Relaxed structures: Pnma CaTiO3(001) on Pnma LaGaO3(001)

1 cell of CaTiO3(001) on 1 of LaGaO3(001), with [100] along [100]; the film is strained by +2.0% and +0.9% in the plane and −0.9% along its normal. The learned potential PET-MAD placed the film on the substrate, for up to three pairs of terminations. DFT then relaxed up to 6 Å on each side of the interface, with the rest of the substrate held and the rest of the film rigid, and the same atoms of each slab alone.

The interface (14 Ca, 14 Ga, 14 La, 84 O and 14 Ti atoms), relaxed in r2SCAN+rVV10:
140
Lattice="5.4908 0 0 0 7.7711 0 0 0 50.4" pbc="T T F"
O 4.547 0.043 6.708
O 4.545 3.844 6.708
O 2.488 5.83 7.317
La 0.047 1.947 7.628
La 5.476 5.832 7.631
Ga 2.943 3.956 7.713
Ga 2.944 7.705 7.714
O 2.627 1.942 7.772
O 1.28 4.029 8.865
O 1.281 7.627 8.868
O 3.949 4.169 9.315
O 3.951 7.482 9.313
O 5.372 1.943 10.041
Ga 0.012 0.014 10.427
La 2.821 1.944 10.395
Ga 0.012 3.873 10.428
La 2.604 5.829 10.411
O 0.125 5.828 10.769
O 1.51 0.305 11.667
O 1.51 3.58 11.667
O 4.265 0.287 11.954
O 4.265 3.599 11.954
O 2.795 5.828 12.806
Ga 2.745 0 13.187
La 0.122 1.943 13.159
Ga 2.745 3.886 13.187
La 5.369 5.828 13.216
O 2.696 1.943 13.569
O 1.226 4.173 14.421
O 1.226 7.484 14.421
O 3.972 4.173 14.709
O 3.972 7.484 14.709
O 5.441 1.943 15.561
Ga 0 0 15.942
Ga 0 3.886 15.942
La 2.624 5.828 15.914
La 2.867 1.943 15.971
O 0.05 5.828 16.324
O 1.519 0.287 17.176
O 1.519 3.599 17.176
O 4.265 0.287 17.464
O 4.265 3.599 17.464
O 2.795 5.828 18.316
Ga 2.745 0 18.698
La 0.122 1.943 18.669
Ga 2.745 3.886 18.698
La 5.369 5.828 18.726
O 2.696 1.943 19.079
O 1.229 4.162 19.925
O 1.229 7.494 19.925
O 3.975 4.163 20.212
O 3.975 7.493 20.212
O 5.437 1.943 21.091
Ga 0.003 0 21.44
Ga 0.003 3.885 21.44
La 2.627 5.828 21.429
La 2.869 1.942 21.479
O 0.045 5.828 21.791
O 1.525 0.275 22.669
O 1.525 3.609 22.669
O 4.264 0.257 22.976
O 4.264 3.629 22.975
O 2.773 5.829 23.837
La 0.144 1.94 24.137
Ga 2.741 0.008 24.227
Ga 2.743 3.876 24.226
La 5.337 5.827 24.179
O 2.702 1.944 24.589
O 1.161 4.152 25.372
O 1.158 7.515 25.374
O 3.979 4.204 25.747
O 3.973 7.458 25.75
O 5.386 1.955 26.544
Ca 2.541 5.806 26.794
Ca 2.96 1.927 26.906
Ti 5.488 3.875 26.924
Ti 5.483 7.733 26.933
O 0.134 5.839 27.301
O 1.609 0.334 28.006
O 1.626 3.58 27.994
O 4.349 0.306 28.449
O 4.365 3.606 28.463
O 2.853 5.852 29.137
Ca 0.245 1.922 29.491
Ti 2.734 7.707 29.525
Ti 2.738 3.824 29.557
Ca 5.234 5.807 29.627
O 2.648 1.967 29.944
O 1.149 4.194 30.64
O 1.143 7.471 30.636
O 3.893 4.199 31.1
O 3.89 7.473 31.098
O 5.391 1.941 31.813
Ca 2.506 5.826 32.14
Ca 2.985 1.94 32.245
Ti 0 3.884 32.193
Ti 0 7.769 32.193
O 0.099 5.826 32.572
O 1.603 0.29 33.291
O 1.603 3.591 33.289
O 4.349 0.292 33.751
O 4.348 3.59 33.751
O 2.846 5.826 34.469
Ca 0.24 1.941 34.797
Ti 2.745 3.884 34.849
Ti 2.745 7.769 34.849
Ca 5.251 5.826 34.901
O 2.645 1.941 35.228
O 1.143 4.177 35.946
O 1.141 7.476 35.947
O 3.888 4.177 36.406
O 3.887 7.476 36.407
O 5.391 1.941 37.125
Ti 0 3.884 37.505
Ca 2.506 5.826 37.453
Ti 0 7.769 37.505
Ca 2.985 1.94 37.557
O 0.099 5.826 37.884
O 1.603 0.29 38.603
O 1.603 3.591 38.601
O 4.347 0.299 39.066
O 4.346 3.583 39.065
O 2.874 5.825 39.805
Ca 0.263 1.942 40.091
Ti 2.816 0.009 40.19
Ti 2.816 3.887 40.187
Ca 5.269 5.829 40.178
O 2.605 1.94 40.526
O 1.04 4.119 41.15
O 1.041 7.534 41.153
O 3.795 4.07 41.761
O 3.795 7.586 41.762
O 5.322 1.943 42.737
Ca 2.933 1.945 42.811
Ti 0.267 3.926 42.774
Ti 0.268 7.73 42.776
Ca 2.877 5.83 43.011
O 5.312 5.828 43.15
O 1.746 0.062 43.714
O 1.745 3.821 43.712

The strained slab of Pnma CaTiO3(001) alone (14 Ca, 42 O and 14 Ti atoms), relaxed in r2SCAN+rVV10:
70
Lattice="5.4908 0 0 0 7.7711 0 0 0 30.72" pbc="T T F"
O 3.79 3.941 6.496
O 3.789 7.707 6.496
O 0.221 1.938 7.085
Ca 2.657 1.938 7.218
Ti 5.261 0.037 7.442
Ti 5.261 3.84 7.442
Ca 2.594 5.823 7.408
O 0.191 5.824 7.492
O 1.728 0.166 8.439
O 1.729 3.712 8.439
O 4.479 0.232 9.06
O 4.479 3.645 9.06
O 2.924 5.825 9.692
Ca 0.252 1.938 10.03
Ti 2.7 3.885 10.03
Ti 2.7 7.757 10.029
Ca 5.256 5.823 10.108
O 2.645 1.939 10.391
O 1.165 4.183 11.128
O 1.165 7.465 11.129
O 3.908 4.169 11.623
O 3.908 7.48 11.624
O 5.391 1.938 12.319
Ca 2.506 5.823 12.647
Ti 0 3.881 12.699
Ti 0 7.767 12.699
Ca 2.985 1.938 12.751
O 0.099 5.824 13.079
O 1.603 0.288 13.797
O 1.603 3.589 13.795
O 4.349 0.289 14.258
O 4.348 3.587 14.257
O 2.846 5.824 14.975
Ca 0.24 1.938 15.303
Ti 2.745 3.881 15.355
Ca 5.251 5.824 15.407
Ti 2.745 7.766 15.355
O 2.645 1.938 15.735
O 1.143 4.174 16.452
O 1.141 7.473 16.453
O 3.888 4.174 16.913
O 3.887 7.473 16.914
O 5.391 1.938 17.631
Ti 0 3.881 18.011
Ca 2.506 5.823 17.959
Ti 0 7.767 18.011
Ca 2.985 1.938 18.063
O 0.099 5.824 18.391
O 1.603 0.288 19.109
O 1.603 3.589 19.107
O 4.347 0.296 19.573
O 4.346 3.58 19.571
O 2.874 5.822 20.311
Ca 0.263 1.94 20.598
Ti 2.816 0.007 20.696
Ti 2.816 3.884 20.693
Ca 5.269 5.827 20.684
O 2.605 1.937 21.032
O 1.04 4.116 21.657
O 1.041 7.531 21.659
O 3.795 4.068 22.267
O 3.795 7.584 22.268
O 5.322 1.94 23.244
Ca 2.933 1.942 23.318
Ti 0.267 3.924 23.28
Ti 0.268 7.727 23.282
Ca 2.877 5.827 23.517
O 5.312 5.826 23.656
O 1.746 0.06 24.22
O 1.745 3.819 24.219

The interface (14 Ca, 14 Ga, 14 La, 84 O and 14 Ti atoms), relaxed in r2SCAN+rVV10:
140
Lattice="5.4908 0 0 0 7.7711 0 0 0 50.4" pbc="T T F"
O 4.388 7.751 6.635
O 0.704 3.737 6.661
O 2.873 5.605 7.321
Ga 2.332 3.85 7.623
La 5.309 5.69 7.624
La 5.369 1.809 7.678
Ga 2.888 7.601 7.688
O 2.819 2.04 7.823
O 1.222 7.546 8.533
O 4.173 4.099 9.174
O 1.477 4.109 9.272
O 3.905 7.564 9.332
O 0.019 1.887 10.098
La 2.812 2.017 10.41
La 2.698 5.786 10.449
Ga 5.462 0.005 10.518
Ga 0.026 3.872 10.489
O 0.095 5.875 10.814
O 1.559 0.274 11.643
O 1.473 3.578 11.81
O 4.265 0.287 12.001
O 4.265 3.599 12.001
O 2.795 5.828 12.853
Ga 2.745 0 13.235
La 0.122 1.943 13.206
Ga 2.745 3.886 13.235
La 5.369 5.828 13.263
O 2.696 1.943 13.616
O 1.226 4.173 14.468
O 1.226 7.484 14.468
O 3.972 4.173 14.756
O 3.972 7.484 14.756
O 5.441 1.943 15.608
Ga 0 0 15.99
La 2.867 1.943 16.018
Ga 0 3.886 15.99
La 2.624 5.828 15.961
O 0.05 5.828 16.371
O 1.519 0.287 17.223
O 1.519 3.599 17.223
O 4.265 0.287 17.512
O 4.265 3.599 17.512
O 2.795 5.828 18.363
Ga 2.745 0 18.745
La 0.122 1.943 18.717
Ga 2.745 3.886 18.745
La 5.369 5.828 18.773
O 2.696 1.943 19.127
O 1.292 4.168 20.053
O 1.293 7.489 20.054
O 4.029 4.185 20.188
O 4.03 7.471 20.187
O 0.026 1.943 21.121
Ga 5.454 0.003 21.49
La 2.716 1.943 21.535
Ga 5.454 3.883 21.49
La 2.693 5.829 21.473
O 0.005 5.829 21.855
O 4.062 0.32 22.833
O 4.064 3.565 22.836
O 1.322 0.261 22.921
O 1.324 3.626 22.919
O 2.723 5.83 23.877
La 5.43 1.94 24.194
La 0.114 5.827 24.233
Ga 2.764 0.013 24.285
Ga 2.762 3.873 24.283
O 2.743 1.945 24.667
O 4.299 4.179 25.473
O 4.301 7.493 25.475
O 1.475 4.212 25.76
O 1.482 7.456 25.765
O 0.104 1.96 26.6
Ca 2.928 5.802 26.845
Ca 2.536 1.923 26.976
Ti 5.485 3.871 26.983
Ti 0 7.722 26.997
O 5.37 5.842 27.38
O 3.899 0.348 28.084
O 3.879 3.572 28.07
O 1.165 0.313 28.495
O 1.146 3.607 28.51
O 2.646 5.855 29.196
Ca 5.257 1.92 29.552
Ti 2.758 3.819 29.624
Ti 2.763 7.703 29.588
Ca 0.262 5.804 29.696
O 2.846 1.97 30.015
O 4.347 4.197 30.707
O 4.353 7.47 30.703
O 1.6 4.202 31.16
O 1.604 7.473 31.157
O 0.104 1.941 31.878
Ca 2.99 5.826 32.205
Ca 2.51 1.941 32.31
Ti 0.005 3.884 32.258
Ti 0.005 7.769 32.257
O 5.396 5.827 32.637
O 3.892 0.291 33.356
O 3.892 3.591 33.354
O 1.147 0.292 33.816
O 1.147 3.59 33.815
O 2.649 5.827 34.534
Ca 5.256 1.941 34.861
Ti 2.75 3.884 34.914
Ti 2.75 7.769 34.913
Ca 0.244 5.827 34.966
O 2.85 1.941 35.293
O 4.353 4.177 36.011
O 4.354 7.476 36.011
O 1.607 4.177 36.471
O 1.608 7.476 36.472
O 0.104 1.941 37.19
Ca 2.99 5.826 37.517
Ca 2.51 1.941 37.622
Ti 0.005 3.884 37.57
Ti 0.005 7.769 37.569
O 5.396 5.827 37.949
O 3.892 0.291 38.668
O 3.892 3.591 38.666
O 1.149 0.299 39.131
O 1.15 3.583 39.13
O 2.621 5.825 39.87
Ca 5.232 1.942 40.156
Ca 0.227 5.83 40.243
Ti 2.679 0.009 40.255
Ti 2.679 3.887 40.252
O 2.89 1.94 40.591
O 4.455 4.119 41.215
O 4.455 7.534 41.218
O 1.701 4.071 41.826
O 1.7 7.587 41.827
O 0.173 1.943 42.802
Ti 5.228 3.927 42.839
Ti 5.227 7.73 42.84
Ca 2.562 1.945 42.876
Ca 2.618 5.83 43.076
O 0.183 5.829 43.214
O 3.75 0.063 43.778
O 3.751 3.822 43.777
